Relaxed structures from a DFT study of Cu on Rh's site at the 1/2⟨110⟩ 60° dislocation in Rh (Fm-3m)

They can include metastable forms and reference structures, such as a clean host or a free molecule. Learned potentials proposed many of the starting structures, and made any amorphous part.

The defect in the dipole's cell (CuRh629), relaxed in PBEsol with the first 429 atoms held:
630
Lattice="40.6923 0 -0.6684 1.2043 26.2167 0.6924 0 0 8.0214" pbc="T T T"
Rh 19.523 1.009 -0.283
Rh 21.156 3.115 -0.21
Rh 19.806 7.525 -0.113
Rh 23.121 18.385 0.141
Rh 27.5 18.365 0.097
Rh 2.021 7.829 0.24
Rh 25.531 20.588 0.215
Rh 30.449 20.615 0.274
Rh 27.092 22.721 0.34
Rh 22.22 22.829 0.285
Rh 23.88 24.935 0.37
Rh 31.973 22.773 0.484
Rh 35.343 20.712 0.672
Rh 36.815 22.917 0.705
Rh 2.701 1.299 0.774
Rh 40.088 20.876 0.786
Rh 41.566 23.092 0.764
Rh 7.524 1.367 0.937
Rh 4.237 3.482 0.891
Rh 40.325 14.306 0.942
Rh 38.699 18.637 0.91
Rh 17.13 1.117 1.041
Rh 12.33 1.321 1.006
Rh 9.119 3.534 1.036
Rh 37.264 16.377 1.008
Rh 21.91 0.917 1.071
Rh 18.78 3.206 1.115
Rh 13.991 3.427 1.091
Rh 5.761 5.64 1.101
Rh 34.191 18.426 1.138
Rh 20.435 5.313 1.179
Rh 15.682 5.508 1.171
Rh 10.679 5.668 1.161
Rh 17.535 7.624 1.223
Rh 13.092 7.872 1.235
Rh 8.712 7.89 1.279
Rh 19.139 9.757 1.275
Rh 14.644 9.988 1.295
Rh 10.167 10.113 1.344
Rh 20.701 11.896 1.32
Rh 16.198 12.118 1.341
Rh 4.257 7.856 1.431
Rh 5.706 10.07 1.444
Rh 7.198 12.293 1.428
Rh 11.697 12.292 1.371
Rh 22.263 14.033 1.359
Rh 17.765 14.255 1.383
Rh 13.247 14.443 1.402
Rh 8.709 14.504 1.432
Rh 23.808 16.174 1.398
Rh 19.325 16.389 1.43
Rh 14.805 16.59 1.442
Rh 29.72 18.397 1.384
Rh 2.382 25.305 1.436
Rh 2.685 12.212 1.54
Rh 4.172 14.444 1.496
Rh 1.112 16.556 1.548
Rh 5.676 16.668 1.478
Rh 10.244 16.691 1.451
Rh 25.307 18.332 1.461
Rh 20.916 18.511 1.486
Rh 16.405 18.732 1.489
Rh 2.59 18.792 1.498
Rh 7.199 18.879 1.478
Rh 11.812 18.861 1.483
Rh 22.987 20.644 1.546
Rh 18.137 20.854 1.539
Rh 4.077 21.012 1.474
Rh 13.427 21.012 1.526
Rh 8.749 21.069 1.501
Rh 5.6 23.218 1.488
Rh 7.151 25.407 1.544
Rh 1.209 9.975 1.613
Rh 28.017 20.592 1.568
Rh 24.642 22.739 1.644
Rh 19.818 22.943 1.608
Rh 15.054 23.141 1.586
Rh 10.326 23.24 1.551
Rh 11.919 25.398 1.622
Rh 32.883 20.661 1.745
Rh 29.538 22.744 1.726
Rh 26.279 24.889 1.735
Rh 21.478 25.03 1.687
Rh 16.687 25.248 1.658
Rh 34.413 22.821 1.972
Rh 0.304 1.219 2.051
Rh 1.797 3.434 2.077
Rh 37.731 20.793 2.1
Rh 39.194 23.009 2.075
Rh 40.692 25.222 2.07
Rh 5.11 1.342 2.204
Rh 40.986 18.722 2.196
Rh 9.931 1.367 2.315
Rh 6.673 3.512 2.323
Rh 3.327 5.594 2.303
Rh 41.111 12.137 2.288
Rh 39.531 16.474 2.272
Rh 36.434 18.532 2.334
Rh 19.523 1.009 2.391
Rh 14.732 1.227 2.363
Rh 16.392 3.313 2.441
Rh 11.568 3.517 2.406
Rh 21.156 3.115 2.464
Rh 18.073 5.403 2.511
Rh 13.223 5.612 2.504
Rh 8.193 5.663 2.482
Rh 19.806 7.525 2.561
Rh 15.296 7.746 2.563
Rh 10.905 7.923 2.589
Rh 16.886 9.868 2.619
Rh 31.955 18.4 2.62
Rh 6.492 7.859 2.666
Rh 7.936 10.096 2.723
Rh 12.404 10.082 2.652
Rh 18.446 12.002 2.666
Rh 13.949 12.223 2.691
Rh 9.446 12.31 2.731
Rh 20.013 14.139 2.709
Rh 15.511 14.36 2.73
Rh 4.946 12.263 2.812
Rh 6.442 14.485 2.795
Rh 10.978 14.492 2.751
Rh 21.568 16.268 2.755
Rh 17.072 16.499 2.775
Rh 3.393 16.621 2.843
Rh 7.96 16.694 2.798
Rh 12.528 16.655 2.783
Rh 23.121 18.385 2.815
Rh 27.5 18.365 2.771
Rh 18.676 18.633 2.826
Rh 4.893 18.845 2.82
Rh 14.114 18.809 2.823
Rh 9.506 18.885 2.816
Rh 1.739 20.95 2.801
Rh 6.413 21.054 2.822
Rh 3.238 23.165 2.794
Rh 4.764 25.371 2.82
Rh 2.021 7.829 2.913
Rh 3.464 10.04 2.855
Rh 1.901 14.385 2.884
Rh 25.531 20.588 2.889
Rh 30.449 20.615 2.948
Rh 20.527 20.749 2.879
Rh 15.775 20.943 2.871
Rh 11.086 21.055 2.852
Rh 17.43 23.051 2.935
Rh 7.963 23.243 2.859
Rh 12.687 23.206 2.908
Rh 9.538 25.418 2.928
Rh 27.092 22.721 3.014
Rh 22.22 22.829 2.959
Rh 23.88 24.935 3.044
Rh 19.08 25.14 3.009
Rh 14.3 25.339 2.979
Rh 31.973 22.773 3.157
Rh 35.343 20.712 3.346
Rh 2.701 1.299 3.447
Rh 36.815 22.917 3.379
Rh 41.566 23.092 3.438
Rh 40.088 20.876 3.459
Rh 7.524 1.367 3.611
Rh 4.237 3.482 3.565
Rh 40.325 14.306 3.616
Rh 38.699 18.637 3.584
Rh 21.91 0.917 3.744
Rh 17.13 1.117 3.714
Rh 12.33 1.321 3.679
Rh 9.119 3.534 3.71
Rh 37.264 16.377 3.682
Rh 18.78 3.206 3.788
Rh 13.991 3.427 3.765
Rh 15.682 5.508 3.845
Rh 5.761 5.64 3.775
Rh 10.679 5.668 3.835
Rh 34.191 18.426 3.811
Rh 20.435 5.313 3.852
Rh 17.535 7.624 3.897
Rh 13.092 7.872 3.909
Rh 19.139 9.757 3.949
Rh 8.712 7.89 3.953
Rh 14.644 9.988 3.969
Rh 10.167 10.113 4.018
Rh 20.7 11.896 3.994
Rh 16.198 12.118 4.015
Rh 11.697 12.292 4.044
Rh 22.263 14.033 4.033
Rh 4.257 7.856 4.105
Rh 5.706 10.07 4.117
Rh 7.198 12.293 4.102
Rh 17.765 14.255 4.057
Rh 13.247 14.443 4.076
Rh 8.709 14.504 4.106
Rh 23.808 16.174 4.072
Rh 19.325 16.389 4.104
Rh 14.805 16.59 4.116
Rh 10.244 16.691 4.125
Rh 25.307 18.332 4.135
Rh 29.72 18.397 4.058
Rh 4.077 21.012 4.148
Rh 2.382 25.305 4.11
Rh 2.685 12.212 4.213
Rh 4.172 14.444 4.17
Rh 1.112 16.556 4.222
Rh 5.676 16.668 4.152
Rh 20.916 18.511 4.16
Rh 16.405 18.732 4.162
Rh 2.59 18.792 4.172
Rh 7.199 18.879 4.152
Rh 11.812 18.861 4.156
Rh 22.987 20.644 4.22
Rh 28.017 20.592 4.242
Rh 18.137 20.854 4.213
Rh 13.427 21.012 4.2
Rh 8.749 21.069 4.175
Rh 5.6 23.218 4.161
Rh 10.326 23.24 4.225
Rh 7.151 25.407 4.217
Rh 1.209 9.975 4.286
Rh 24.642 22.739 4.318
Rh 19.818 22.943 4.282
Rh 15.054 23.141 4.26
Rh 16.687 25.248 4.332
Rh 11.919 25.398 4.295
Rh 32.883 20.661 4.419
Rh 29.538 22.744 4.4
Rh 26.279 24.889 4.408
Rh 21.478 25.03 4.36
Rh 34.413 22.821 4.646
Rh 0.304 1.219 4.725
Rh 39.194 23.009 4.749
Rh 40.692 25.222 4.744
Rh 1.797 3.434 4.751
Rh 37.731 20.793 4.774
Rh 5.11 1.342 4.877
Rh 39.531 16.474 4.946
Rh 40.986 18.722 4.87
Rh 14.732 1.227 5.036
Rh 9.931 1.367 4.989
Rh 6.672 3.512 4.996
Rh 3.327 5.594 4.977
Rh 41.111 12.137 4.962
Rh 36.434 18.532 5.008
Rh 19.523 1.009 5.065
Rh 21.156 3.115 5.138
Rh 16.392 3.313 5.115
Rh 11.568 3.517 5.079
Rh 18.073 5.403 5.184
Rh 13.223 5.612 5.177
Rh 8.193 5.663 5.156
Rh 19.806 7.525 5.234
Rh 15.296 7.746 5.237
Rh 6.492 7.859 5.34
Rh 10.905 7.923 5.263
Rh 16.886 9.868 5.293
Rh 12.404 10.082 5.325
Rh 18.446 12.002 5.34
Rh 31.955 18.4 5.294
Rh 7.936 10.096 5.397
Rh 13.949 12.223 5.365
Rh 9.446 12.31 5.404
Rh 20.013 14.139 5.382
Rh 15.511 14.36 5.403
Rh 10.978 14.492 5.425
Rh 21.568 16.268 5.429
Rh 17.072 16.499 5.448
Rh 27.5 18.365 5.445
Rh 3.464 10.04 5.529
Rh 4.946 12.263 5.486
Rh 6.442 14.485 5.469
Rh 3.393 16.621 5.517
Rh 7.96 16.694 5.472
Rh 12.528 16.655 5.456
Rh 23.121 18.385 5.488
Rh 18.676 18.633 5.5
Rh 4.893 18.845 5.494
Rh 14.114 18.809 5.497
Rh 9.506 18.885 5.49
Rh 1.739 20.95 5.475
Rh 15.775 20.943 5.544
Rh 6.413 21.054 5.496
Rh 11.086 21.055 5.526
Rh 3.238 23.165 5.468
Rh 7.963 23.243 5.533
Rh 4.764 25.371 5.494
Rh 2.021 7.829 5.587
Rh 1.901 14.385 5.557
Rh 25.531 20.588 5.563
Rh 30.449 20.615 5.622
Rh 20.527 20.749 5.552
Rh 22.22 22.829 5.633
Rh 17.43 23.051 5.608
Rh 12.687 23.206 5.582
Rh 9.538 25.418 5.602
Rh 27.091 22.721 5.688
Rh 23.88 24.935 5.718
Rh 19.08 25.14 5.682
Rh 14.3 25.339 5.653
Rh 31.973 22.773 5.831
Rh 35.343 20.712 6.02
Rh 2.701 1.299 6.121
Rh 40.088 20.876 6.133
Rh 36.815 22.917 6.052
Rh 41.566 23.092 6.112
Rh 4.237 3.482 6.239
Rh 7.524 1.367 6.284
Rh 40.325 14.306 6.29
Rh 38.699 18.637 6.258
Rh 21.91 0.917 6.418
Rh 17.13 1.117 6.388
Rh 12.33 1.321 6.353
Rh 13.991 3.427 6.438
Rh 9.119 3.534 6.383
Rh 5.761 5.64 6.449
Rh 37.264 16.377 6.356
Rh 18.78 3.206 6.462
Rh 20.435 5.313 6.526
Rh 15.682 5.508 6.518
Rh 10.679 5.668 6.509
Rh 34.191 18.426 6.485
Rh 17.535 7.624 6.571
Rh 8.712 7.89 6.627
Rh 13.092 7.872 6.583
Rh 19.139 9.757 6.622
Rh 14.644 9.988 6.643
Rh 10.167 10.113 6.691
Rh 20.701 11.896 6.667
Rh 16.198 12.118 6.689
Rh 11.697 12.292 6.718
Rh 22.263 14.033 6.706
Rh 17.765 14.255 6.731
Rh 23.808 16.174 6.746
Rh 29.72 18.397 6.731
Rh 4.257 7.856 6.778
Rh 5.706 10.071 6.791
Rh 7.198 12.293 6.775
Rh 4.172 14.444 6.843
Rh 13.247 14.443 6.75
Rh 8.709 14.504 6.78
Rh 19.325 16.389 6.778
Rh 14.805 16.59 6.79
Rh 5.676 16.668 6.826
Rh 10.244 16.691 6.799
Rh 25.307 18.332 6.808
Rh 20.916 18.511 6.834
Rh 16.405 18.732 6.836
Rh 2.59 18.792 6.846
Rh 7.199 18.879 6.826
Rh 11.812 18.861 6.83
Rh 4.077 21.012 6.821
Rh 8.749 21.069 6.848
Rh 5.6 23.218 6.835
Rh 2.382 25.305 6.784
Rh 2.685 12.212 6.887
Rh 1.112 16.556 6.895
Rh 22.987 20.644 6.893
Rh 28.017 20.592 6.915
Rh 18.137 20.854 6.886
Rh 13.427 21.012 6.874
Rh 15.054 23.141 6.934
Rh 10.326 23.24 6.898
Rh 7.151 25.407 6.891
Rh 1.209 9.975 6.96
Rh 24.642 22.739 6.991
Rh 19.818 22.943 6.956
Rh 21.478 25.03 7.035
Rh 16.687 25.248 7.006
Rh 11.919 25.398 6.969
Rh 32.883 20.661 7.092
Rh 29.538 22.743 7.074
Rh 26.279 24.889 7.082
Rh 34.413 22.821 7.319
Rh 0.304 1.219 7.398
Rh 1.797 3.434 7.424
Rh 37.731 20.793 7.447
Rh 39.194 23.009 7.422
Rh 40.692 25.222 7.417
Rh 40.986 18.722 7.544
Rh 5.11 1.342 7.551
Rh 41.111 12.137 7.635
Rh 39.531 16.474 7.62
Rh 14.732 1.227 7.71
Rh 9.931 1.367 7.662
Rh 6.672 3.512 7.67
Rh 3.327 5.594 7.651
Rh 36.434 18.532 7.681
Rh 16.392 3.313 7.788
Rh 11.568 3.517 7.753
Rh 8.193 5.663 7.829
Rh 18.073 5.403 7.858
Rh 13.223 5.612 7.851
Rh 15.296 7.746 7.911
Rh 10.905 7.924 7.936
Rh 6.492 7.859 8.014
Rh 16.886 9.868 7.967
Rh 12.404 10.082 7.999
Rh 18.446 12.002 8.014
Rh 13.949 12.223 8.038
Rh 31.955 18.4 7.967
Rh 7.936 10.096 8.07
Rh 9.446 12.31 8.078
Rh 20.013 14.139 8.057
Rh 15.511 14.36 8.078
Rh 6.442 14.485 8.143
Rh 10.978 14.492 8.1
Rh 21.568 16.268 8.102
Rh 17.072 16.499 8.123
Rh 7.96 16.694 8.146
Rh 12.528 16.655 8.131
Rh 1.739 20.95 8.149
Rh 3.238 23.165 8.142
Rh 3.464 10.04 8.202
Rh 4.946 12.263 8.16
Rh 1.901 14.385 8.232
Rh 3.393 16.621 8.191
Rh 18.676 18.633 8.174
Rh 4.893 18.845 8.168
Rh 14.114 18.809 8.171
Rh 9.506 18.885 8.164
Rh 20.527 20.749 8.227
Rh 15.775 20.943 8.219
Rh 6.413 21.054 8.171
Rh 11.086 21.055 8.2
Rh 7.963 23.243 8.207
Rh 4.764 25.371 8.168
Rh 17.43 23.051 8.283
Rh 12.687 23.206 8.256
Rh 14.3 25.339 8.327
Rh 9.538 25.418 8.276
Rh 19.08 25.14 8.357
Rh 39.639 9.877 -0.3
Rh 29.059 0.848 -0.169
Rh 24.291 0.858 -0.246
Rh 25.883 3.015 -0.176
Rh 22.784 5.244 -0.151
Rh 38.204 7.617 -0.203
Rh 35.098 9.698 -0.171
Rh 36.58 11.949 -0.235
Rh 33.526 14.044 -0.164
Rh 33.828 0.95 -0.061
Rh 30.611 3.038 -0.111
Rh 35.335 3.165 -0.057
Rh 27.462 5.187 -0.124
Rh 32.13 5.247 -0.094
Rh 36.813 5.379 -0.078
Rh 24.399 7.395 -0.107
Rh 29.019 7.376 -0.097
Rh 33.614 7.465 -0.119
Rh 25.969 9.564 -0.075
Rh 30.538 9.583 -0.098
Rh 21.407 9.666 -0.067
Rh 27.503 11.749 -0.056
Rh 32.038 11.811 -0.119
Rh 29.014 13.962 -0.052
Rh 38.6 1.124 0.007
Rh 40.088 3.338 0.003
Rh 22.965 11.813 -0.027
Rh 24.515 13.964 0.006
Rh 26.046 16.141 0.032
Rh 28.685 24.889 0.439
Rh 33.509 24.956 0.602
Rh 0.866 5.543 0.702
Rh 38.302 25.131 0.701
Rh 40.469 7.722 1.048
Rh 38.845 12.043 1.031
Rh 26.678 0.843 1.122
Rh 23.523 3.05 1.141
Rh 37.372 9.78 1.109
Rh 35.79 14.112 1.095
Rh 31.446 0.886 1.229
Rh 28.248 3.014 1.19
Rh 25.126 5.201 1.197
Rh 29.797 5.2 1.227
Rh 34.463 5.31 1.248
Rh 22.098 7.447 1.226
Rh 26.707 7.369 1.234
Cu 31.316 7.408 1.229
Rh 35.915 7.534 1.185
Rh 32.818 9.636 1.206
Rh 34.309 11.869 1.166
Rh 31.266 13.99 1.237
Rh 32.747 16.215 1.196
Rh 36.21 1.034 1.311
Rh 32.969 3.091 1.255
Rh 37.708 3.246 1.306
Rh 39.171 5.462 1.281
Rh 23.685 9.6 1.267
Rh 28.258 9.556 1.251
Rh 25.234 11.763 1.298
Rh 29.771 11.769 1.254
Rh 26.766 13.944 1.319
Rh 28.276 16.159 1.327
Rh 31.1 24.913 1.846
Rh 35.905 25.036 1.998
Rh 24.291 0.858 2.427
Rh 39.639 9.877 2.374
Rh 36.58 11.949 2.44
Rh 38.058 14.211 2.351
Rh 35.003 16.278 2.437
Rh 29.058 0.848 2.506
Rh 25.883 3.015 2.499
Rh 22.784 5.244 2.523
Rh 27.462 5.187 2.548
Rh 33.612 7.465 2.545
Rh 38.204 7.618 2.472
Rh 35.098 9.698 2.501
Rh 33.526 14.043 2.511
Rh 33.828 0.95 2.613
Rh 30.611 3.038 2.561
Rh 35.335 3.165 2.616
Rh 32.13 5.246 2.573
Rh 36.813 5.379 2.595
Rh 24.399 7.395 2.567
Rh 29.018 7.375 2.568
Rh 25.969 9.564 2.598
Rh 30.538 9.582 2.567
Rh 21.407 9.666 2.607
Rh 27.503 11.749 2.617
Rh 22.965 11.813 2.648
Rh 32.039 11.811 2.553
Rh 29.014 13.962 2.622
Rh 30.506 16.184 2.607
Rh 38.6 1.124 2.68
Rh 40.088 3.338 2.676
Rh 24.515 13.964 2.68
Rh 26.045 16.141 2.706
Rh 28.685 24.889 3.112
Rh 33.509 24.956 3.276
Rh 0.866 5.543 3.376
Rh 38.301 25.131 3.375
Rh 40.468 7.723 3.722
Rh 38.846 12.043 3.705
Rh 26.672 0.837 3.796
Rh 23.522 3.05 3.815
Rh 37.373 9.782 3.782
Rh 34.309 11.869 3.839
Rh 35.793 14.117 3.769
Rh 31.445 0.884 3.902
Rh 28.248 3.014 3.864
Rh 32.971 3.094 3.926
Rh 25.124 5.2 3.87
Rh 29.801 5.207 3.897
Rh 34.467 5.307 3.923
Rh 22.099 7.447 3.901
Rh 26.71 7.371 3.904
Rh 31.317 7.41 3.903
Rh 35.912 7.533 3.855
Rh 23.685 9.6 3.941
Rh 28.255 9.558 3.926
Rh 32.814 9.628 3.876
Rh 29.771 11.767 3.926
Rh 31.267 13.993 3.911
Rh 32.747 16.215 3.869
Rh 36.21 1.034 3.985
Rh 37.708 3.246 3.979
Rh 39.171 5.462 3.955
Rh 25.234 11.763 3.972
Rh 26.766 13.944 3.994
Rh 28.276 16.157 4.002
Rh 31.099 24.913 4.519
Rh 35.905 25.037 4.673
Rh 39.639 9.876 5.048
Rh 38.059 14.211 5.025
Rh 24.291 0.858 5.101
Rh 38.191 7.618 5.146
Rh 36.579 11.948 5.114
Rh 35.003 16.279 5.112
Rh 29.059 0.849 5.179
Rh 25.885 3.016 5.172
Rh 30.61 3.039 5.236
Rh 22.785 5.245 5.197
Rh 27.463 5.188 5.223
Rh 32.135 5.246 5.25
Rh 24.412 7.395 5.24
Rh 29.014 7.379 5.246
Rh 33.618 7.461 5.224
Rh 30.534 9.584 5.245
Rh 35.097 9.698 5.175
Rh 32.039 11.809 5.227
Rh 33.526 14.041 5.184
Rh 33.821 0.962 5.286
Rh 35.339 3.163 5.291
Rh 36.816 5.377 5.27
Rh 25.968 9.566 5.272
Rh 21.407 9.666 5.281
Rh 27.501 11.75 5.292
Rh 22.964 11.813 5.321
Rh 29.018 13.948 5.295
Rh 30.506 16.183 5.28
Rh 38.6 1.124 5.354
Rh 40.088 3.338 5.35
Rh 24.514 13.964 5.353
Rh 26.045 16.141 5.38
Rh 28.685 24.888 5.786
Rh 33.51 24.957 5.949
Rh 0.866 5.544 6.049
Rh 38.301 25.132 6.048
Rh 40.467 7.722 6.395
Rh 38.846 12.043 6.378
Rh 35.793 14.117 6.441
Rh 26.672 0.838 6.468
Rh 23.523 3.05 6.489
Rh 28.248 3.014 6.538
Rh 25.124 5.2 6.546
Rh 35.913 7.532 6.535
Rh 37.373 9.782 6.457
Rh 34.309 11.869 6.514
Rh 32.747 16.215 6.543
Rh 31.444 0.884 6.577
Rh 32.97 3.095 6.606
Rh 29.802 5.207 6.579
Rh 34.467 5.307 6.594
Rh 39.172 5.461 6.629
Rh 22.099 7.447 6.573
Rh 26.71 7.371 6.585
Rh 31.318 7.41 6.577
Rh 23.684 9.6 6.614
Rh 28.255 9.558 6.598
Rh 32.814 9.629 6.558
Rh 25.234 11.763 6.646
Rh 29.771 11.766 6.605
Rh 31.267 13.993 6.586
Rh 36.21 1.034 6.659
Rh 37.708 3.246 6.654
Rh 26.766 13.944 6.667
Rh 28.276 16.157 6.673
Rh 31.099 24.912 7.193
Rh 35.905 25.037 7.345
Rh 38.058 14.211 7.699
Rh 35.003 16.279 7.786
Rh 30.506 16.184 7.954

The defect in the perfect supercell (CuRh242), relaxed in PBEsol with the first 39 atoms held:
243
Lattice="20.8401 0 1.3369 11.5778 19.6482 1.3369 0 0 8.0214" pbc="T T T"
Rh 6.947 6.549 1.337
Rh 8.49 8.733 1.337
Rh 7.719 4.366 2.674
Rh 9.262 6.549 2.674
Rh 6.175 8.733 2.674
Rh 10.806 8.733 2.674
Rh 16.981 10.916 2.674
Rh 21.612 10.916 2.674
Rh 18.525 13.099 2.674
Rh 20.068 15.282 2.674
Rh 6.947 6.549 4.011
Rh 8.49 8.733 4.011
Rh 19.296 10.916 4.011
Rh 23.928 10.916 4.011
Rh 20.84 13.099 4.011
Rh 7.719 4.366 5.348
Rh 9.262 6.549 5.348
Rh 6.175 8.733 5.348
Rh 10.806 8.733 5.348
Rh 16.981 10.916 5.348
Rh 21.612 10.916 5.348
Rh 18.525 13.099 5.348
Rh 20.068 15.282 5.348
Rh 6.947 6.549 6.685
Rh 8.49 8.733 6.685
Rh 19.296 10.916 6.685
Rh 23.928 10.916 6.685
Rh 20.84 13.099 6.685
Rh 7.719 4.366 8.021
Rh 9.262 6.549 8.021
Rh 6.175 8.733 8.021
Rh 10.806 8.733 8.021
Rh 16.981 10.916 8.021
Rh 21.612 10.916 8.021
Rh 18.525 13.099 8.021
Rh 20.068 15.282 8.021
Rh 19.296 10.916 9.358
Rh 23.928 10.916 9.358
Rh 20.84 13.099 9.358
Rh 2.312 0.001 1.335
Rh 6.945 0 1.338
Rh 11.578 0 1.337
Rh 16.213 0.001 1.334
Rh 3.86 2.186 1.337
Rh 8.491 2.182 1.337
Rh 13.124 2.183 1.337
Rh 17.755 2.18 1.335
Rh 5.404 4.367 1.337
Rh 10.035 4.366 1.338
Rh 14.667 4.365 1.337
Rh 11.578 6.549 1.337
Rh 16.209 6.55 1.337
Rh 13.122 8.733 1.337
Rh 10.034 10.916 1.337
Rh 14.665 10.917 1.337
Rh 11.578 13.1 1.337
Rh 13.12 15.284 1.337
Rh -0.002 -0.001 2.675
Rh 4.617 0.001 2.675
Rh 9.263 0 2.675
Rh 13.898 0.001 2.671
Rh 18.524 0.002 2.673
Rh 1.542 2.183 2.675
Rh 6.174 2.182 2.674
Rh 10.806 2.183 2.675
Rh 15.44 2.182 2.676
Rh 20.065 2.179 2.671
Rh 3.087 4.366 2.675
Rh 12.35 4.366 2.674
Rh 16.983 4.364 2.672
Rh 21.612 4.366 2.674
Rh 13.893 6.55 2.674
Rh 23.156 6.55 2.675
Rh 4.631 6.55 2.674
Rh 18.526 6.551 2.673
Rh 15.437 8.731 2.674
Rh 20.068 8.733 2.674
Rh 24.7 8.733 2.674
Rh 7.718 10.916 2.674
Rh 12.349 10.919 2.675
Rh 26.243 10.917 2.673
Rh 9.261 13.099 2.673
Rh 13.893 13.1 2.674
Rh 23.157 13.099 2.674
Rh 27.787 13.099 2.675
Rh 10.805 15.287 2.671
Rh 15.437 15.283 2.674
Rh 24.698 15.282 2.674
Rh 29.331 15.284 2.673
Rh 12.347 17.468 2.676
Rh 16.98 17.466 2.675
Rh 21.612 17.465 2.674
Rh 26.243 17.467 2.673
Rh 30.872 17.471 2.671
Rh 2.311 0.001 4.014
Rh 6.946 0.001 4.011
Rh 11.592 0 4.011
Rh 16.21 0.004 4.011
Rh 3.86 2.185 4.012
Rh 8.491 2.183 4.011
Rh 13.122 2.186 4.011
Rh 17.751 2.182 4.012
Rh 5.404 4.367 4.011
Rh 10.035 4.367 4.011
Rh 14.664 4.367 4.011
Rh 19.296 4.365 4.011
Rh 16.213 6.537 4.011
Rh 20.84 6.549 4.011
Rh 11.578 6.551 4.011
Rh 13.121 8.734 4.011
Rh 17.752 8.731 4.011
Rh 22.384 8.733 4.011
Rh 10.035 10.918 4.011
Rh 14.665 10.916 4.011
Rh 11.573 13.113 4.011
Rh 16.209 13.099 4.011
Rh 25.471 13.099 4.012
Rh 13.123 15.284 4.011
Rh 17.753 15.282 4.011
Rh 22.384 15.282 4.011
Rh 27.016 15.284 4.01
Rh 14.665 17.464 4.011
Rh 19.296 17.466 4.011
Rh 23.927 17.464 4.011
Rh 28.562 17.472 4.007
Rh 4.631 0.001 5.348
Rh 9.265 0 5.348
Rh 18.525 0.001 5.349
Rh 1.544 2.183 5.349
Rh 6.175 2.184 5.348
Rh 10.807 2.183 5.347
Rh 15.44 2.182 5.347
Rh 3.089 4.367 5.348
Rh 12.35 4.367 5.348
Rh 21.611 4.366 5.349
Rh 13.894 6.55 5.348
Rh 4.631 6.55 5.348
Rh 18.526 6.551 5.349
Rh 23.156 6.55 5.347
Rh 15.438 8.731 5.347
Rh 20.069 8.733 5.348
Rh 24.7 8.733 5.348
Rh 7.719 10.916 5.348
Rh 12.349 10.918 5.348
Rh 26.243 10.916 5.348
Rh 9.261 13.099 5.349
Rh 13.893 13.1 5.348
Rh 23.156 13.099 5.348
Rh 27.787 13.101 5.348
Rh 15.437 15.283 5.348
Rh 24.7 15.283 5.348
Rh 29.331 15.285 5.348
Rh 12.347 17.469 5.347
Rh 16.981 17.466 5.348
Rh 21.613 17.466 5.348
Rh 26.245 17.467 5.348
Rh 30.876 17.469 5.347
Rh 13.898 0 5.351
Rh 20.064 2.179 5.353
Rh 16.983 4.363 5.352
Rh 10.804 15.287 5.351
Rh 2.315 0.003 6.686
Rh 6.946 0 6.685
Rh 11.577 0 6.684
Rh 16.212 0 6.688
Rh 20.836 0.002 6.689
Rh 3.858 2.184 6.685
Rh 8.492 2.183 6.685
Rh 13.124 2.183 6.685
Rh 17.755 2.18 6.689
Rh 5.404 4.367 6.685
Rh 10.035 4.366 6.685
Rh 14.667 4.366 6.685
Rh 19.296 4.366 6.686
Rh 11.578 6.549 6.685
Rh 16.209 6.55 6.685
Rh 20.84 6.551 6.684
Rh 13.122 8.732 6.685
Rh 17.753 8.733 6.685
Rh 22.384 8.732 6.685
Rh 10.034 10.917 6.685
Rh 14.665 10.917 6.685
Rh 11.578 13.1 6.685
Rh 16.209 13.1 6.685
Rh 25.471 13.1 6.684
Rh 13.12 15.285 6.685
Rh 17.752 15.283 6.684
Rh 22.384 15.282 6.684
Rh 27.016 15.284 6.685
Rh 14.663 17.466 6.686
Rh 19.297 17.466 6.685
Rh 23.927 17.464 6.686
Rh 28.562 17.473 6.689
Rh 4.632 0.001 8.023
Rh 9.264 0 8.021
Rh 13.894 -0.001 8.021
Cu 18.524 0.002 8.022
Rh 1.544 2.184 8.021
Rh 6.175 2.184 8.022
Rh 10.808 2.183 8.022
Rh 15.444 2.18 8.021
Rh 20.068 2.184 8.022
Rh 3.089 4.367 8.023
Rh 12.351 4.367 8.022
Rh 16.983 4.366 8.022
Rh 21.611 4.365 8.022
Rh 13.894 6.55 8.022
Rh 18.525 6.548 8.022
Rh 23.152 6.544 8.022
Rh 4.631 6.55 8.021
Rh 15.438 8.733 8.022
Rh 20.068 8.733 8.021
Rh 24.699 8.733 8.022
Rh 7.719 10.916 8.022
Rh 12.349 10.917 8.022
Rh 26.244 10.918 8.022
Rh 9.262 13.102 8.022
Rh 13.893 13.1 8.022
Rh 23.157 13.099 8.022
Rh 27.787 13.098 8.021
Rh 10.804 15.285 8.021
Rh 15.436 15.283 8.022
Rh 24.699 15.282 8.021
Rh 29.331 15.284 8.023
Rh 12.343 17.471 8.022
Rh 16.979 17.466 8.022
Rh 21.612 17.465 8.022
Rh 26.244 17.466 8.023
Rh 30.872 17.471 8.025
Rh 20.837 0.002 9.356
Rh 19.296 4.366 9.358
Rh 20.841 6.552 9.359
Rh 17.753 8.733 9.359
Rh 22.383 8.732 9.358
Rh 16.209 13.1 9.359
Rh 25.476 13.106 9.359
Rh 17.753 15.283 9.358
Rh 22.384 15.282 9.358
Rh 27.017 15.285 9.358
Rh 14.663 17.466 9.358
Rh 19.296 17.466 9.359
Rh 23.929 17.465 9.358
Rh 28.559 17.467 9.359
